Relaxed surfaces of La4As3 (I-43d)

Miller indices refer to the conventional cell with roughly a = 9.2 Å. A slab's termination, or an adsorbate's site, needn't be the most stable one. Unless it was free, the lattice is the bulk crystal's, which may come from another functional.

A (211) slab (18 As and 24 La atoms), relaxed in r2SCAN+rVV10 with the first 18 atoms held:
42
Lattice="7.9501 0 0 0 12.9825 0 0 0 26.5346" pbc="T T F"
La 3.616 0 11.219
La 7.591 6.491 11.219
La 4.941 8.856 11.568
La 0.966 10.618 11.568
La 2.404 3.246 12.076
La 6.379 3.246 12.076
As 0.663 0.811 12.545
As 4.638 5.68 12.545
La 2.291 7.372 13.442
La 6.266 12.102 13.442
As 7.288 8.925 13.482
As 3.313 10.548 13.482
As 4.638 1.623 13.95
As 0.663 4.868 13.95
La 2.291 0 14.967
La 6.266 6.491 14.967
La 7.591 2.365 15.315
La 3.616 4.126 15.315
La 2.33 2.036 8.066
La 6.305 4.455 8.066
La 7.746 9.573 8.525
La 3.771 9.901 8.525
As 5.76 7.366 8.779
As 1.785 12.107 8.779
As 4.621 2.566 9.718
As 0.646 3.925 9.718
La 7.417 0.847 9.792
La 3.442 5.644 9.792
As 1.98 8.199 10.181
As 5.955 11.275 10.181
La 1.07 9.66 16.098
La 5.045 9.813 16.098
As 3.24 7.226 16.292
As 7.215 12.248 16.292
La 4.838 1.036 17.165
As 2.047 2.432 17.235
As 6.022 4.059 17.235
La 0.863 5.455 17.165
As 7.101 7.963 17.634
As 3.126 11.511 17.634
La 0.931 0.12 18.479
La 4.906 6.372 18.479

A (211) slab (36 As and 48 La atoms), relaxed in r2SCAN+rVV10 with the first 32 atoms held:
84
Lattice="7.9501 0 0 0 25.965 0 0 0 26.8832" pbc="T T F"
La 4.941 8.856 11.568
La 0.966 10.618 11.568
La 4.941 21.839 11.568
La 0.966 23.6 11.568
La 2.404 3.246 12.076
La 6.379 3.246 12.076
La 2.404 16.228 12.076
La 6.379 16.228 12.076
As 0.663 0.811 12.545
As 4.638 5.68 12.545
As 0.663 13.794 12.545
As 4.638 18.662 12.545
La 2.291 7.372 13.442
La 6.266 12.102 13.442
La 2.291 20.354 13.442
La 6.266 25.084 13.442
As 7.288 8.925 13.482
As 3.313 10.548 13.482
As 7.288 21.908 13.482
As 3.313 23.531 13.482
As 4.638 1.623 13.95
As 0.663 4.868 13.95
As 4.638 14.605 13.95
As 0.663 17.851 13.95
La 2.291 0 14.967
La 6.266 6.491 14.967
La 2.291 12.982 14.967
La 6.266 19.474 14.967
La 7.591 2.365 15.315
La 3.616 4.126 15.315
La 7.591 15.347 15.315
La 3.616 17.109 15.315
La 2.345 2.034 8.042
La 6.326 4.46 8.05
La 7.784 9.545 8.466
La 3.783 9.809 8.465
La 7.741 22.647 8.472
La 3.787 22.918 8.479
As 5.776 7.368 8.787
As 1.724 11.926 8.788
As 5.682 20.534 8.789
As 1.789 25.099 8.795
La 7.637 13.966 9.612
La 3.642 18.492 9.598
As 4.64 2.578 9.692
As 0.672 3.911 9.695
La 7.429 0.871 9.798
La 3.467 5.622 9.797
As 4.638 15.529 9.864
As 0.67 16.941 9.861
As 5.981 11.331 10.122
As 1.999 21.122 10.13
As 1.99 8.189 10.176
As 5.967 24.266 10.189
La 3.601 13.013 10.936
La 7.563 19.444 10.923
La 3.663 0.035 11.173
La 7.641 6.452 11.183
La 4.953 9.617 15.844
La 0.981 9.853 15.84
La 1.077 22.652 16.095
La 5.053 22.806 16.098
As 3.263 20.215 16.28
As 7.227 25.235 16.297
As 3.163 7.202 16.365
As 7.141 12.27 16.355
La 0.884 18.448 17.136
La 4.845 1.038 17.161
As 2.053 2.412 17.228
As 5.994 4.075 17.214
La 0.837 5.366 17.231
La 4.818 14.111 17.213
As 2.015 15.389 17.198
As 6.028 17.077 17.218
As 7.113 20.949 17.623
As 3.136 24.49 17.638
As 7.275 8.054 17.671
As 3.305 11.426 17.668
La 0.943 0.109 18.49
La 4.917 19.374 18.488
La 4.955 6.463 18.57
La 0.984 13.006 18.568
La 2.162 8.885 18.794
La 6.141 10.602 18.795

A (110) slab (24 As and 32 La atoms), relaxed in r2SCAN+rVV10 with the first 18 atoms held:
56
Lattice="7.9501 0 0 -2.65 14.9909 0 0 0 28.6225" pbc="T T F"
La -0.246 1.874 12.688
La 3.729 1.874 12.688
La -1.571 9.369 12.688
La 2.404 9.369 12.688
As 5.963 4.216 13.5
As 0.663 11.712 13.5
La 3.616 6.13 13.569
La -1.685 13.625 13.569
As 5.963 0 14.311
As 0.663 7.495 14.311
As 1.988 1.405 15.123
La 0.966 4.256 15.053
As 4.638 8.901 15.123
La 3.616 11.752 15.053
La 4.941 2.731 15.934
La 6.266 6.479 15.934
La -0.36 10.226 15.934
La 0.966 13.974 15.934
As 3.165 3.541 8.104
La 3.738 0.604 8.567
La 6.356 8.017 8.638
As 2.133 12.813 8.711
As -0.581 5.353 8.787
La 2.211 6.287 9.3
La 0.75 2.786 9.496
La 4.834 13.885 9.5
La 3.355 10.254 9.582
La 5.011 4.247 10.206
As 5.934 1.335 10.343
As 0.632 8.841 10.295
La -0.211 11.793 10.29
As 1.96 0.027 10.965
As 4.574 7.499 10.954
As 4.695 11.762 11.803
La 2.245 13.612 11.839
As 1.982 4.258 11.856
La -0.407 6.132 11.867
La 7.627 0.555 16.786
As 3.287 5.165 16.765
La 2.31 8.046 16.759
As -2.071 12.626 16.815
As 1.979 11.287 17.612
As -0.653 3.797 17.721
As 4.712 0.466 18.272
As -0.585 7.973 18.323
La 4.895 9.799 18.269
La 2.233 2.248 18.491
La -0.213 13.342 19.044
La 5.097 5.86 19.119
La 3.791 13.172 19.174
La 1.343 5.65 19.262
As 0.41 0.327 19.915
As 3.153 8.01 19.861
La 0.938 9.81 19.97
La 6.116 2.27 20.065
As 3.561 3.824 20.515

A (332) slab (36 As and 48 La atoms), relaxed in r2SCAN+rVV10 with the first 32 atoms held:
84
Lattice="12.9825 0 0 0 15.2233 0 0 0 28.7107" pbc="T T F"
La 9.737 5.091 12.447
La 3.246 12.702 12.447
La 4.126 3.589 12.713
La 8.856 11.2 12.713
As 4.868 0.346 12.978
As 8.114 7.958 12.978
La 0 2.264 13.062
La 0 9.875 13.062
As 4.057 6.574 13.223
As 8.925 14.185 13.223
As 7.303 3.806 13.712
La 0.881 5.664 13.692
As 5.68 11.417 13.712
La 12.102 13.276 13.692
La 9.737 1.631 14.405
La 3.246 9.242 14.405
La 2.365 0.129 14.67
La 10.618 7.74 14.67
As 11.36 4.498 14.936
As 1.623 12.109 14.936
La 6.491 6.415 15.019
La 6.491 14.027 15.019
As 2.434 3.114 15.18
As 10.548 10.726 15.18
La 5.611 2.205 15.649
La 7.372 9.816 15.649
As 12.171 0.346 15.67
As 0.811 7.958 15.67
La 3.246 5.783 16.362
La 9.737 13.394 16.362
La 8.856 4.281 16.627
La 4.126 11.892 16.627
La 5.603 0.413 8.194
La 7.379 8.025 8.194
La 3.505 4.632 8.732
La 9.477 12.244 8.732
La 8.646 2.973 8.958
La 4.336 10.585 8.958
As 4.703 7.413 9.069
As 8.279 15.024 9.069
As 9.138 5.889 9.325
As 3.844 13.501 9.325
As 5.657 2.993 9.761
As 7.326 10.605 9.761
La 12.076 4.907 9.878
La 0.907 12.518 9.878
La 3.143 0.988 10.645
La 9.839 8.599 10.645
La 2.265 7.187 10.895
La 10.717 14.798 10.895
As 1.671 3.925 10.995
As 11.311 11.537 10.995
La 6.485 5.691 11.087
La 6.498 13.303 11.087
As 10.544 2.527 11.208
As 2.439 10.139 11.208
La 7.351 1.47 11.77
As 12.167 7.174 11.798
La 5.632 9.081 11.77
As 0.815 14.785 11.798
As 8.207 0.969 16.908
La 0.021 3.036 16.899
As 4.775 8.581 16.908
La 12.961 10.648 16.899
As 8.884 7.404 17.145
As 4.098 15.015 17.145
As 5.748 4.501 17.577
As 7.234 12.113 17.577
La 11.879 6.499 17.794
La 1.103 14.111 17.794
La 3.265 2.548 18.291
La 9.718 10.159 18.291
La 10.795 0.828 18.555
La 2.188 8.44 18.555
La 6.457 7.04 18.683
La 6.525 14.652 18.683
As 1.616 5.256 18.811
As 11.367 12.868 18.811
As 10.696 3.86 18.974
As 2.286 11.472 18.974
As 0.76 1.306 19.518
As 12.223 8.917 19.518
La 12.967 3.79 20.621
La 0.015 11.402 20.621

A (321) slab (30 As and 40 La atoms), relaxed in r2SCAN+rVV10 with the first 29 atoms held:
70
Lattice="7.9501 0 0 -2.65 19.8311 0 0 0 29.2387" pbc="T T F"
As 0.663 14.696 12.14
La 4.941 6.314 12.394
La 3.616 16.229 12.394
La 0.966 8.043 12.727
As 4.638 3.01 12.753
La 3.616 10.432 12.832
As 1.988 18.592 13.366
As 0.663 1.948 13.98
La 2.291 4.502 13.954
La -0.36 16.806 14.058
As -0.663 6.02 14.286
As 0.663 10.978 14.286
La -1.571 13.457 14.286
La 2.404 13.457 14.286
As 3.313 7.614 14.593
La 6.266 9.147 14.848
La 4.941 19.062 14.848
La 3.616 0.961 15.18
As 4.638 15.759 15.207
La 6.266 3.349 15.285
As 4.638 11.509 15.82
As 0.663 14.696 16.433
La 2.291 17.251 16.407
La 2.291 9.723 16.512
As 3.313 3.895 16.74
La 1.079 6.374 16.74
La 5.054 6.374 16.74
As -0.663 18.769 16.74
As 5.963 0.531 17.047
La 6.378 2.683 8.239
La 4.826 18.663 9.083
As 3.475 15.993 9.211
As 4.771 0.437 9.308
As 5.719 5.41 9.345
La -0.198 7.608 9.54
La 3.768 7.927 9.613
As 0.646 1.749 9.715
La 2.381 13.325 10.037
La 3.44 3.428 10.053
As 1.792 10.079 10.259
La -1.762 15.136 10.348
La 1.156 17.537 10.311
As 1.988 5.919 10.893
As 5.965 8.967 11.488
La -0.335 4.065 11.561
La -0.498 11.537 11.578
As -1.896 17.973 11.709
La 2.398 0.697 11.898
La 6.386 0.737 11.886
As 4.604 13.133 11.903
La 0.936 1.985 17.215
La -0.361 11.94 17.239
As -0.721 8.77 17.64
La 3.601 13.701 17.587
La -1.705 16.07 17.662
As 7.231 4.444 18.179
La 4.81 10.225 18.802
La 5.015 2.597 18.901
As 3.105 7.533 18.903
As 2.038 11.65 19.178
As 3.246 16.559 19.202
La 5.164 19.029 19.238
La 1.016 18.915 19.273
La 1.948 4.591 19.495
As 6.01 13.212 19.453
La 0.849 14.627 19.661
As 2.257 1.638 19.916
La 0.932 9.121 19.949
As -0.855 16.989 20.597
La 4.931 15.245 21.132

A (111) slab (24 As and 32 La atoms), relaxed in r2SCAN+rVV10 with the first 28 atoms held:
56
Lattice="12.9825 0 0 6.4912 11.2432 0 0 0 27.6782" pbc="T T F"
As 5.68 1.405 11.492
As 8.925 4.216 11.492
As 4.868 5.622 11.492
La 12.102 3.239 11.795
La 17.109 8.861 11.795
La 9.737 10.386 11.795
La 12.982 7.495 11.908
As 10.548 0.468 12.817
As 1.623 1.874 12.817
As 7.303 8.901 12.817
La 15.347 5.113 13.12
La 9.737 6.638 13.12
La 13.863 10.735 13.12
La 6.491 3.748 13.233
As 12.171 5.153 14.142
As 15.417 7.964 14.142
As 11.36 9.369 14.142
La 4.126 1.365 14.445
La 9.737 2.891 14.445
La 5.611 6.987 14.445
La 0 0 14.558
As 7.303 1.405 15.467
As 4.057 4.216 15.467
As 8.114 5.622 15.467
La 13.863 3.239 15.77
La 8.856 8.861 15.77
La 16.228 10.386 15.77
La 12.982 7.495 15.883
La 13.86 2.84 8.116
La 8.512 9.063 8.116
La 16.576 10.583 8.116
As 2.645 0.524 8.87
As 11.206 2.029 8.87
As 5.622 8.691 8.87
La 10.726 5.142 9.289
La 16.149 6.718 9.289
La 12.072 10.626 9.289
As 13.794 5.083 10.112
As 10.488 7.998 10.112
As 14.665 9.405 10.112
La 0 0 10.591
La 8.77 1.418 10.627
La 3.334 2.939 10.627
La 7.37 6.886 10.627
As 2.389 0.508 16.747
As 11.349 1.815 16.747
As 5.736 8.921 16.747
La 6.491 3.748 16.961
La 10.705 5.091 17.055
La 16.204 6.726 17.055
La 12.039 10.67 17.055
As 13.691 5.259 18.031
As 10.692 8 18.031
As 14.565 9.227 18.031
La 0 0 18.244
La 12.982 7.495 19.6
